Tetragonal Ag4IrCu from first principles

This crystal was built from Mg4IrCu (I422; itself a constructed crystal) by replacing Mg by Ag.

How was it computed?
Our DFT code relaxed the cell in r2SCAN, with our DFT code's soft PAW datasets, plane waves to 500 eV, Gaussian smearing of 0.1 eV. A copy was also relaxed with the hybrid HSE06 (our DFT code).

Computing times, on virtual CPUs of a shared Intel Xeon server
Method | k-points | One run
r2SCAN (our DFT code) | 9×9×9 | 1.9 min on 1 CPU
r2SCAN (VASP) | 9×9×9 | not given
LAK (VASP) | 9×9×9 | not given
HSE12s (VASP) | 8×8×8 | not given
HSE06 (our DFT code) | 9×9×9 | 98 s on 12 CPUs
One run is the wall time to compute the 6-atom cell from scratch, at fixed geometry with those k-points, plus any analysis of its bands, orbitals and charges, which differs between methods.

A machine-learned potential finds that this structure, once disturbed, distorts and gains at least 88 meV per atom. The plasma energy is the unscreened one, from the bands' slopes on the Fermi surface, which was sampled on a fine grid of its own, and not on the k-mesh. It is not the plasmon's energy, which is shifted by transitions between bands. Among metals that have been measured, Drude fits to optical data mostly come within 10% of such values for simple and noble metals. They are up to about 40% lower for transition metals and their compounds, and lower still for strongly correlated ones. The mean over directions is a root mean square. Spin-orbit coupling can matter with Ir: in tests on metals with 5d elements, it lowered the plasma energy by 5% typically and 17% at most. The product ρλ of resistivity and mean free path follows from the Fermi surface alone, which was sampled on a fine grid of its own, and not on the k-mesh. It assumes one mean free path λ for all electrons, and gives neither ρ nor λ by itself. The smaller it is, the less resistivity a thin film's or wire's surfaces add. As a guide to real films it is rough: among metals that have been measured, fits to resistivity against thickness match it for some, and are larger for most, at times tenfold. The mean over directions is a harmonic one. Spin-orbit coupling can matter with Ir: in tests on W and Pt, it raised ρλ by 10 to 25%. HSE06 tends to make a metal's bands too wide and its moments too large, so a GGA is often nearer to measurement.

Where are the atoms?
data_Ag4IrCu
_symmetry_space_group_name_H-M 'I422'
_symmetry_Int_Tables_number 97
_cell_length_a 6.397
_cell_length_b 6.397
_cell_length_c 4.941
_cell_angle_alpha 90
_cell_angle_beta 90
_cell_angle_gamma 90
loop_
_atom_site_label
_atom_site_fract_x
_atom_site_fract_y
_atom_site_fract_z
Ag1 0.3451 0.1549 0.25
Cu1 0 0 0.5
Ir1 0 0 0

What does the calculation predict?
Property | r2SCAN | HSE06
Formation energy (eV/atom) | 0.348 | 0.371
Volume per atom (Å³) | 16.85 | 17.18
Drude plasma energy (mean over directions), in eV | 3.66 | n/a
Resistivity times mean free path, ρλ (mean over directions), in 10⁻¹⁶ Ω m² | 19.6 | n/a

It has no band gap in r2SCAN. It has none in HSE12s or HSE06 either.

What is known of its stability?
At 0 K, r2SCAN finds no imaginary vibration at the zone centre, though the machine-learned potential PET-OMat-S finds almost no stiffness against one strain. In r2SCAN it is unstable against its elements.